Relaxed structures from a DFT study of P(OEt)3 adsorbed on bare Cu(111)

They can include metastable forms and reference structures, such as a clean host or a free molecule. Learned potentials proposed many of the starting structures, and made any amorphous part.

A slab (C6Cu108H15O3P), relaxed in r2SCAN+rVV10 with the first 54 atoms held:
133
Lattice="13.0813 0 0 -6.5407 11.3288 0 0 0 30" pbc="T T F"
Cu 2.907 0 5
Cu 7.267 0 5
Cu 11.628 0 5
Cu 0.727 1.259 5
Cu 5.087 1.259 5
Cu 9.448 1.259 5
Cu -1.454 2.518 5
Cu 2.907 2.518 5
Cu 7.267 2.518 5
Cu 0.727 3.776 5
Cu 5.087 3.776 5
Cu 9.448 3.776 5
Cu -1.454 5.035 5
Cu 2.907 5.035 5
Cu 7.267 5.035 5
Cu -3.634 6.294 5
Cu 0.727 6.294 5
Cu 5.087 6.294 5
Cu -1.454 7.553 5
Cu 2.907 7.553 5
Cu 7.267 7.553 5
Cu -3.634 8.811 5
Cu 0.727 8.811 5
Cu 5.087 8.811 5
Cu -5.814 10.07 5
Cu -1.454 10.07 5
Cu 2.907 10.07 5
Cu 1.454 0 7.056
Cu 5.814 0 7.056
Cu 10.174 0 7.056
Cu -0.727 1.259 7.056
Cu 3.634 1.259 7.056
Cu 7.994 1.259 7.056
Cu 1.454 2.518 7.056
Cu 5.814 2.518 7.056
Cu 10.174 2.518 7.056
Cu -0.727 3.776 7.056
Cu 3.634 3.776 7.056
Cu 7.994 3.776 7.056
Cu -2.907 5.035 7.056
Cu 1.454 5.035 7.056
Cu 5.814 5.035 7.056
Cu -0.727 6.294 7.056
Cu 3.634 6.294 7.056
Cu 7.994 6.294 7.056
Cu -2.907 7.553 7.056
Cu 1.454 7.553 7.056
Cu 5.814 7.553 7.056
Cu -5.087 8.811 7.056
Cu -0.727 8.811 7.056
Cu 3.634 8.811 7.056
Cu -2.907 10.07 7.056
Cu 1.454 10.07 7.056
Cu 5.814 10.07 7.056
Cu 4.36 -0.001 9.121
Cu 6.515 1.244 9.13
Cu 10.898 1.246 9.099
Cu 2.179 1.252 9.116
Cu -0.008 2.505 9.096
Cu 4.352 2.491 9.135
Cu 8.717 2.502 9.095
Cu 2.177 3.76 9.11
Cu 6.535 3.76 9.095
Cu 10.895 3.763 9.099
Cu -0.009 5.027 9.095
Cu 4.351 5.024 9.092
Cu 8.715 5.02 9.097
Cu -2.191 6.28 9.097
Cu 2.169 6.287 9.093
Cu 6.532 6.28 9.097
Cu -0.01 7.544 9.097
Cu 4.352 7.541 9.098
Cu 8.71 7.534 9.095
Cu -2.192 8.797 9.091
Cu 2.174 8.801 9.1
Cu 6.533 8.795 9.098
Cu -4.368 10.054 9.093
Cu -0.005 10.061 9.097
Cu 4.354 10.057 9.1
Cu 2.175 11.319 9.096
Cu 6.534 11.312 9.095
Cu 0.692 1.236 11.13
Cu 9.443 1.24 11.136
Cu 7.278 2.511 11.125
Cu 11.612 2.5 11.142
Cu 0.692 3.768 11.128
Cu 5.094 3.789 11.11
Cu 9.443 3.762 11.139
Cu -1.47 5.019 11.14
Cu 2.894 5.042 11.12
Cu 7.267 5.029 11.133
Cu 0.713 6.278 11.137
Cu 5.079 6.285 11.138
Cu 9.437 6.275 11.141
Cu -1.465 7.524 11.135
Cu 2.898 7.538 11.141
Cu 7.257 7.534 11.142
Cu -3.649 8.78 11.125
Cu 0.724 8.783 11.138
Cu 5.079 8.792 11.14
Cu -1.449 10.021 11.113
Cu 2.904 10.048 11.14
Cu 7.249 10.046 11.138
Cu -3.666 11.286 11.12
Cu 0.74 11.293 11.135
Cu 5.074 11.307 11.141
Cu 2.857 2.521 11.177
Cu 5.098 1.23 11.261
P 4.52 1.338 13.38
H 7.077 2.548 13.416
O 3.336 2.423 13.494
H -1.433 9.926 13.471
H 1.309 4.12 13.779
H 5.397 4.347 13.874
H -3.7 8.973 13.867
O 3.796 0.096 14.081
C 6.622 2.654 14.415
C -2.017 10.206 14.364
O 5.56 1.684 14.55
H 1.693 1.774 14.564
C 6.125 4.06 14.638
H 6.962 4.758 14.569
C 2.466 2.538 14.665
C 1.897 3.93 14.681
H 2.688 4.679 14.737
C -3.016 9.135 14.705
H -2.495 8.197 14.904
H 7.368 2.358 15.152
H -1.319 10.407 15.18
H 1.24 4.047 15.546
H 3.065 2.325 15.552
H 5.663 4.159 15.623
H -3.6 9.411 15.585

A slab (C6Cu108H15O3P), relaxed in r2SCAN+rVV10 with the first 54 atoms held:
133
Lattice="13.0813 0 0 -6.5407 11.3288 0 0 0 30" pbc="T T F"
Cu 2.907 0 5
Cu 7.267 0 5
Cu 11.628 0 5
Cu 0.727 1.259 5
Cu 5.087 1.259 5
Cu 9.448 1.259 5
Cu -1.454 2.518 5
Cu 2.907 2.518 5
Cu 7.267 2.518 5
Cu 0.727 3.776 5
Cu 5.087 3.776 5
Cu 9.448 3.776 5
Cu -1.454 5.035 5
Cu 2.907 5.035 5
Cu 7.267 5.035 5
Cu -3.634 6.294 5
Cu 0.727 6.294 5
Cu 5.087 6.294 5
Cu -1.454 7.553 5
Cu 2.907 7.553 5
Cu 7.267 7.553 5
Cu -3.634 8.811 5
Cu 0.727 8.811 5
Cu 5.087 8.811 5
Cu -5.814 10.07 5
Cu -1.454 10.07 5
Cu 2.907 10.07 5
Cu 1.454 0 7.056
Cu 5.814 0 7.056
Cu 10.174 0 7.056
Cu -0.727 1.259 7.056
Cu 3.634 1.259 7.056
Cu 7.994 1.259 7.056
Cu 1.454 2.518 7.056
Cu 5.814 2.518 7.056
Cu 10.174 2.518 7.056
Cu -0.727 3.776 7.056
Cu 3.634 3.776 7.056
Cu 7.994 3.776 7.056
Cu -2.907 5.035 7.056
Cu 1.454 5.035 7.056
Cu 5.814 5.035 7.056
Cu -0.727 6.294 7.056
Cu 3.634 6.294 7.056
Cu 7.994 6.294 7.056
Cu -2.907 7.553 7.056
Cu 1.454 7.553 7.056
Cu 5.814 7.553 7.056
Cu -5.087 8.811 7.056
Cu -0.727 8.811 7.056
Cu 3.634 8.811 7.056
Cu -2.907 10.07 7.056
Cu 1.454 10.07 7.056
Cu 5.814 10.07 7.056
Cu 2.175 1.248 9.093
Cu 6.521 1.246 9.12
Cu 10.901 1.246 9.095
Cu -0.005 2.506 9.098
Cu 4.364 2.49 9.127
Cu 8.717 2.504 9.092
Cu 2.173 3.767 9.094
Cu 6.531 3.765 9.097
Cu 10.895 3.763 9.098
Cu -0.009 5.024 9.099
Cu 4.35 5.024 9.094
Cu 8.711 5.019 9.098
Cu -2.192 6.277 9.095
Cu 2.171 6.285 9.099
Cu 6.531 6.28 9.099
Cu -0.009 7.538 9.096
Cu 4.352 7.54 9.1
Cu 8.709 7.531 9.093
Cu -2.189 8.802 9.107
Cu 2.173 8.8 9.097
Cu 6.533 8.796 9.099
Cu -4.367 10.054 9.093
Cu -0.017 10.059 9.114
Cu 4.356 10.057 9.099
Cu -2.178 11.324 9.133
Cu 2.174 11.317 9.095
Cu 6.535 11.314 9.097
Cu 0.701 1.242 11.136
Cu 9.45 1.242 11.122
Cu 2.875 2.508 11.119
Cu 7.277 2.529 11.118
Cu 11.617 2.5 11.14
Cu 0.709 3.762 11.138
Cu 5.082 3.788 11.131
Cu 9.446 3.764 11.138
Cu -1.465 5.014 11.14
Cu 2.893 5.022 11.133
Cu 7.261 5.029 11.142
Cu 0.716 6.271 11.143
Cu 5.076 6.283 11.14
Cu 9.436 6.272 11.139
Cu -1.463 7.511 11.13
Cu 2.899 7.532 11.142
Cu 7.252 7.532 11.142
Cu -3.664 8.777 11.12
Cu 0.727 8.774 11.133
Cu 5.077 8.792 11.139
Cu 2.904 10.045 11.137
Cu 7.247 10.047 11.139
Cu -3.681 11.31 11.112
Cu 0.745 11.298 11.125
Cu 5.077 11.309 11.14
Cu -1.467 10.011 11.165
Cu 5.082 1.266 11.254
P 5.263 0.732 13.379
H 2.91 2.097 13.37
H 7.509 2.412 13.495
O -1.807 10.552 13.535
H 9.332 0.745 13.808
H -2.561 8.034 13.862
H 4.132 4.18 13.995
O 6.706 0.573 14.053
C 7.511 1.734 14.365
C 3.286 2.248 14.395
O 4.563 1.586 14.541
H 2.475 4.212 14.604
C 8.906 1.265 14.671
C 3.441 3.713 14.702
C -2.648 8.667 14.749
H -0.587 9.34 14.678
C -1.598 9.745 14.736
H -3.651 9.096 14.766
H 9.542 2.123 14.898
H 2.593 1.748 15.075
H 7.046 2.254 15.206
H 8.912 0.585 15.524
H -2.519 8.038 15.632
H -1.669 10.403 15.605
H 3.816 3.863 15.716

A slab (C6Cu108H15O3P), relaxed in r2SCAN+rVV10 with the first 54 atoms held:
133
Lattice="13.0813 0 0 -6.5407 11.3288 0 0 0 30" pbc="T T F"
Cu 2.907 0 5
Cu 7.267 0 5
Cu 11.628 0 5
Cu 0.727 1.259 5
Cu 5.087 1.259 5
Cu 9.448 1.259 5
Cu -1.454 2.518 5
Cu 2.907 2.518 5
Cu 7.267 2.518 5
Cu 0.727 3.776 5
Cu 5.087 3.776 5
Cu 9.448 3.776 5
Cu -1.454 5.035 5
Cu 2.907 5.035 5
Cu 7.267 5.035 5
Cu -3.634 6.294 5
Cu 0.727 6.294 5
Cu 5.087 6.294 5
Cu -1.454 7.553 5
Cu 2.907 7.553 5
Cu 7.267 7.553 5
Cu -3.634 8.811 5
Cu 0.727 8.811 5
Cu 5.087 8.811 5
Cu -5.814 10.07 5
Cu -1.454 10.07 5
Cu 2.907 10.07 5
Cu 1.454 0 7.056
Cu 5.814 0 7.056
Cu 10.174 0 7.056
Cu -0.727 1.259 7.056
Cu 3.634 1.259 7.056
Cu 7.994 1.259 7.056
Cu 1.454 2.518 7.056
Cu 5.814 2.518 7.056
Cu 10.174 2.518 7.056
Cu -0.727 3.776 7.056
Cu 3.634 3.776 7.056
Cu 7.994 3.776 7.056
Cu -2.907 5.035 7.056
Cu 1.454 5.035 7.056
Cu 5.814 5.035 7.056
Cu -0.727 6.294 7.056
Cu 3.634 6.294 7.056
Cu 7.994 6.294 7.056
Cu -2.907 7.553 7.056
Cu 1.454 7.553 7.056
Cu 5.814 7.553 7.056
Cu -5.087 8.811 7.056
Cu -0.727 8.811 7.056
Cu 3.634 8.811 7.056
Cu -2.907 10.07 7.056
Cu 1.454 10.07 7.056
Cu 5.814 10.07 7.056
Cu 6.532 1.246 9.096
Cu 10.891 1.244 9.098
Cu 2.169 1.253 9.095
Cu -0.012 2.505 9.098
Cu 4.351 2.506 9.099
Cu 8.71 2.5 9.099
Cu 2.172 3.765 9.098
Cu 6.533 3.76 9.099
Cu 10.888 3.761 9.093
Cu -0.012 5.023 9.092
Cu 4.355 5.022 9.099
Cu 8.714 5.016 9.094
Cu -2.18 6.298 9.127
Cu 2.174 6.282 9.093
Cu 6.535 6.277 9.099
Cu -0.019 7.545 9.134
Cu 4.361 7.54 9.094
Cu 8.715 7.535 9.096
Cu -2.182 8.787 9.12
Cu 2.168 8.796 9.109
Cu 6.537 8.798 9.098
Cu -0.004 10.049 9.115
Cu -4.368 10.06 9.092
Cu 4.357 10.057 9.095
Cu -2.189 11.317 9.093
Cu 2.174 11.317 9.096
Cu 6.532 11.318 9.098
Cu 7.266 0.003 11.134
Cu 0.713 1.24 11.14
Cu 5.077 1.25 11.137
Cu 9.439 1.244 11.145
Cu 2.897 2.499 11.139
Cu 7.257 2.502 11.144
Cu 11.615 2.491 11.139
Cu 0.721 3.743 11.134
Cu 5.077 3.756 11.14
Cu 9.433 3.752 11.136
Cu -1.463 4.993 11.117
Cu 2.904 5.009 11.14
Cu 7.25 5.01 11.14
Cu 0.734 6.244 11.113
Cu 5.08 6.27 11.142
Cu 9.409 6.262 11.13
Cu 2.918 7.523 11.119
Cu 7.243 7.53 11.139
Cu -3.681 8.795 11.114
Cu 5.079 8.793 11.136
Cu -1.471 10.083 11.122
Cu 2.914 10.066 11.129
Cu 7.245 10.056 11.136
Cu -3.654 11.32 11.121
Cu 5.077 11.313 11.141
Cu 0.752 8.813 11.171
Cu -1.488 7.524 11.256
H -1.034 5.244 13.378
P -1.122 7.97 13.379
O 0.433 8.354 13.523
H -3.747 8.96 13.466
H 3.21 0.062 13.823
H 2.936 9.192 13.806
H 9.63 5.23 13.997
O -1.772 9.27 14.052
C -3.188 9.316 14.348
C -1.36 5.488 14.402
H 10.446 3.787 14.602
O -1.444 6.925 14.55
H 0.744 10.079 14.617
C -2.699 4.872 14.704
H 2.697 7.707 14.739
C 2.474 8.775 14.705
C 0.99 9.019 14.701
C -3.552 10.738 14.672
H -4.621 10.805 14.881
H -0.578 5.15 15.085
H -3.385 8.63 15.176
H -2.997 11.096 15.54
H 0.499 8.607 15.585
H 2.923 9.257 15.575
H 10.06 5.115 15.718

A slab (C6Cu108H15O3P), relaxed in rev-vdW-DF2 with the first 54 atoms held:
133
Lattice="13.2553 0 0 -6.6277 11.4794 0 0 0 30.399" pbc="T T F"
Cu 2.946 0 5.066
Cu 7.364 0 5.066
Cu 11.783 0 5.066
Cu 0.737 1.276 5.066
Cu 5.155 1.276 5.066
Cu 9.574 1.276 5.066
Cu -1.473 2.551 5.066
Cu 2.946 2.551 5.066
Cu 7.364 2.551 5.066
Cu 0.737 3.826 5.066
Cu 5.155 3.826 5.066
Cu 9.574 3.826 5.066
Cu -1.473 5.102 5.066
Cu 2.946 5.102 5.066
Cu 7.364 5.102 5.066
Cu -3.682 6.378 5.066
Cu 0.737 6.378 5.066
Cu 5.155 6.378 5.066
Cu -1.473 7.654 5.066
Cu 2.946 7.654 5.066
Cu 7.364 7.654 5.066
Cu -3.682 8.928 5.066
Cu 0.737 8.928 5.066
Cu 5.155 8.928 5.066
Cu -5.891 10.204 5.066
Cu -1.473 10.204 5.066
Cu 2.946 10.204 5.066
Cu 1.473 0 7.15
Cu 5.891 0 7.15
Cu 10.309 0 7.15
Cu -0.737 1.276 7.15
Cu 3.682 1.276 7.15
Cu 8.1 1.276 7.15
Cu 1.473 2.551 7.15
Cu 5.891 2.551 7.15
Cu 10.309 2.551 7.15
Cu -0.737 3.826 7.15
Cu 3.682 3.826 7.15
Cu 8.1 3.826 7.15
Cu -2.946 5.102 7.15
Cu 1.473 5.102 7.15
Cu 5.891 5.102 7.15
Cu -0.737 6.378 7.15
Cu 3.682 6.378 7.15
Cu 8.1 6.378 7.15
Cu -2.946 7.654 7.15
Cu 1.473 7.654 7.15
Cu 5.891 7.654 7.15
Cu -5.155 8.928 7.15
Cu -0.737 8.928 7.15
Cu 3.682 8.928 7.15
Cu -2.946 10.204 7.15
Cu 1.473 10.204 7.15
Cu 5.891 10.204 7.15
Cu 2.205 1.263 9.231
Cu 11.04 1.258 9.218
Cu -0.01 2.534 9.216
Cu 8.831 2.531 9.212
Cu 2.204 3.807 9.225
Cu 6.62 3.806 9.212
Cu 11.038 3.809 9.218
Cu -0.011 5.088 9.215
Cu 4.407 5.086 9.211
Cu 8.828 5.082 9.216
Cu -2.221 6.359 9.217
Cu 2.196 6.366 9.213
Cu 6.616 6.36 9.216
Cu -0.012 7.639 9.217
Cu 4.408 7.637 9.218
Cu 8.824 7.63 9.214
Cu -2.223 8.909 9.208
Cu 2.201 8.914 9.219
Cu 6.618 8.908 9.218
Cu -4.429 10.183 9.21
Cu -0.007 10.189 9.214
Cu 4.41 10.187 9.219
Cu -2.211 11.476 9.243
Cu 2.202 11.465 9.214
Cu 6.619 11.459 9.215
Cu 6.597 1.256 9.251
Cu 4.411 2.518 9.254
Cu 0.702 1.246 11.283
Cu 9.565 1.248 11.285
Cu 2.895 2.544 11.308
Cu 7.37 2.537 11.268
Cu 11.764 2.525 11.292
Cu 0.702 3.809 11.279
Cu 5.156 3.83 11.259
Cu 9.565 3.804 11.287
Cu -1.492 5.078 11.29
Cu 2.929 5.096 11.269
Cu 7.358 5.087 11.282
Cu 0.72 6.353 11.288
Cu 5.142 6.36 11.289
Cu 9.558 6.351 11.291
Cu -1.488 7.617 11.285
Cu 2.932 7.63 11.291
Cu 7.35 7.627 11.292
Cu -3.701 8.891 11.274
Cu 0.729 8.892 11.288
Cu 5.143 8.901 11.289
Cu -1.473 10.148 11.257
Cu 2.939 10.174 11.29
Cu 7.343 10.172 11.289
Cu -3.718 11.431 11.267
Cu 0.744 11.435 11.282
Cu 5.139 11.451 11.29
Cu 5.159 1.24 11.425
P 4.627 1.346 13.595
H 7.207 2.516 13.577
O 3.455 2.456 13.746
H -1.456 10.049 13.666
H 1.465 4.195 14.075
H -3.727 9.115 14.147
H 5.611 4.367 14.165
O 3.894 0.097 14.312
C 6.798 2.606 14.606
C -2.01 10.347 14.582
O 5.708 1.663 14.763
H 7.23 4.698 14.817
H 1.84 1.842 14.901
C 6.362 4.025 14.895
C 2.634 2.602 14.952
C 2.08 4.007 14.968
H 2.888 4.753 14.994
C -3.013 9.287 14.967
H -2.489 8.341 15.169
H 7.575 2.26 15.302
H -1.276 10.545 15.378
H 3.268 2.397 15.828
H 1.447 4.144 15.857
H 5.942 4.11 15.908
H -3.572 9.582 15.867

A slab (C6Cu108H15O3P), relaxed in vdW-DF2 with the first 54 atoms held:
133
Lattice="13.7917 0 0 -6.8958 11.9439 0 0 0 31.629" pbc="T T F"
Cu 3.065 0 5.271
Cu 7.662 0 5.271
Cu 12.259 0 5.271
Cu 0.766 1.327 5.271
Cu 5.363 1.327 5.271
Cu 9.961 1.327 5.271
Cu -1.533 2.655 5.271
Cu 3.065 2.655 5.271
Cu 7.662 2.655 5.271
Cu 0.767 3.981 5.271
Cu 5.363 3.981 5.271
Cu 9.961 3.981 5.271
Cu -1.533 5.308 5.271
Cu 3.065 5.308 5.271
Cu 7.662 5.308 5.271
Cu -3.831 6.636 5.271
Cu 0.766 6.636 5.271
Cu 5.363 6.636 5.271
Cu -1.533 7.963 5.271
Cu 3.065 7.963 5.271
Cu 7.662 7.963 5.271
Cu -3.831 9.289 5.271
Cu 0.767 9.289 5.271
Cu 5.363 9.289 5.271
Cu -6.13 10.617 5.271
Cu -1.533 10.617 5.271
Cu 3.065 10.617 5.271
Cu 1.533 0 7.439
Cu 6.13 0 7.439
Cu 10.726 0 7.439
Cu -0.766 1.327 7.439
Cu 3.831 1.327 7.439
Cu 8.428 1.327 7.439
Cu 1.533 2.655 7.439
Cu 6.13 2.655 7.439
Cu 10.726 2.655 7.439
Cu -0.766 3.981 7.439
Cu 3.831 3.981 7.439
Cu 8.428 3.981 7.439
Cu -3.065 5.308 7.439
Cu 1.533 5.308 7.439
Cu 6.13 5.308 7.439
Cu -0.767 6.636 7.439
Cu 3.831 6.636 7.439
Cu 8.428 6.636 7.439
Cu -3.065 7.963 7.439
Cu 1.533 7.963 7.439
Cu 6.13 7.963 7.439
Cu -5.363 9.289 7.439
Cu -0.767 9.289 7.439
Cu 3.831 9.289 7.439
Cu -3.065 10.617 7.439
Cu 1.533 10.617 7.439
Cu 6.13 10.617 7.439
Cu 2.285 1.299 9.588
Cu 6.848 1.294 9.639
Cu 11.482 1.299 9.588
Cu -0.016 2.626 9.586
Cu 4.591 2.602 9.638
Cu 9.184 2.622 9.577
Cu 2.285 3.957 9.583
Cu 6.882 3.951 9.577
Cu 11.48 3.953 9.589
Cu -0.018 5.283 9.587
Cu 4.578 5.283 9.577
Cu 9.179 5.278 9.588
Cu -2.317 6.605 9.588
Cu 2.279 6.614 9.584
Cu 6.878 6.606 9.588
Cu -0.018 7.936 9.588
Cu 4.581 7.935 9.589
Cu 9.175 7.928 9.587
Cu -2.321 9.258 9.574
Cu 2.284 9.264 9.588
Cu 6.879 9.258 9.589
Cu -4.614 10.581 9.575
Cu -0.013 10.589 9.579
Cu 4.582 10.589 9.589
Cu -2.302 11.939 9.635
Cu 2.285 11.919 9.58
Cu 6.881 11.913 9.587
Cu 0.726 1.282 11.749
Cu 9.943 1.283 11.744
Cu 2.996 2.631 11.722
Cu 7.665 2.628 11.712
Cu 0.726 3.947 11.746
Cu 9.946 3.942 11.749
Cu 5.356 3.978 11.707
Cu 3.038 5.281 11.731
Cu 7.647 5.276 11.747
Cu -1.557 7.907 11.748
Cu -3.858 9.237 11.737
Cu -1.542 10.535 11.705
Cu -3.89 11.878 11.711
Cu 0.77 11.876 11.732
Cu 12.233 2.61 11.754
Cu -1.559 5.267 11.752
Cu 0.741 6.593 11.752
Cu 5.34 6.603 11.754
Cu 9.936 6.592 11.756
Cu 3.041 7.92 11.753
Cu 7.639 7.919 11.756
Cu 0.75 9.235 11.751
Cu 5.341 9.245 11.751
Cu 3.05 10.569 11.751
Cu 7.629 10.566 11.751
Cu 5.339 11.9 11.752
Cu 5.362 1.27 11.992
H 7.574 2.484 14.24
P 4.93 1.376 14.319
H -1.483 10.498 14.386
O 3.811 2.541 14.514
H -3.79 9.616 14.803
H 1.803 4.275 14.861
H 6.068 4.381 14.934
O 4.167 0.122 15.039
C 7.218 2.566 15.272
C -2.035 10.782 15.289
O 6.085 1.633 15.465
H 7.714 4.643 15.521
C 6.833 4.002 15.616
H 3.273 4.936 15.598
C -3.092 9.744 15.633
C 2.486 4.188 15.709
C 3.074 2.786 15.787
H -2.609 8.783 15.827
H 2.305 2.018 15.867
H 7.995 2.184 15.934
H -1.325 10.939 16.103
H -3.653 10.041 16.522
H 3.777 2.681 16.615
H 6.462 4.07 16.64
H 1.929 4.401 16.625

The free adsorbate (C6H15O3P), relaxed in rev-vdW-DF2:
25
C6H15O3P
P 0.042 -0.873 -0.825
C -1.35 -1.68 2.273
C -1.903 -1.495 0.871
O -1.217 -0.437 0.171
H -1.408 -0.739 2.838
H -0.3 -2.003 2.24
H -1.93 -2.444 2.812
H -2.964 -1.204 0.901
H -1.826 -2.434 0.293
C -0.27 2.094 -3.367
C -0.816 0.973 -2.51
O 0.196 0.594 -1.556
H 0.006 2.956 -2.744
H 0.621 1.765 -3.918
H -1.03 2.42 -4.093
H -1.718 1.291 -1.961
H -1.087 0.098 -3.13
C 2.592 -0.031 2.047
C 1.662 0.389 0.93
O 1.35 -0.786 0.135
H 2.875 0.844 2.65
H 3.508 -0.484 1.642
H 2.107 -0.764 2.707
H 2.131 1.134 0.271
H 0.726 0.816 1.323

The free adsorbate (C6H15O3P), relaxed in vdW-DF2:
25
C6H15O3P
P 0.062 -0.911 -0.845
C -1.376 -1.676 2.304
C -1.929 -1.529 0.885
O -1.23 -0.472 0.148
H -1.433 -0.724 2.835
H -0.335 -2.002 2.284
H -1.96 -2.416 2.857
H -2.978 -1.23 0.902
H -1.851 -2.474 0.336
C -0.287 2.136 -3.377
C -0.827 0.967 -2.561
O 0.208 0.565 -1.603
H -0.031 2.972 -2.724
H 0.606 1.841 -3.93
H -1.044 2.473 -4.09
H -1.723 1.248 -2.004
H -1.072 0.117 -3.207
C 2.621 -0.031 2.07
C 1.699 0.399 0.936
O 1.377 -0.803 0.134
H 2.91 0.841 2.663
H 3.525 -0.497 1.676
H 2.121 -0.745 2.726
H 2.178 1.12 0.274
H 0.77 0.83 1.312
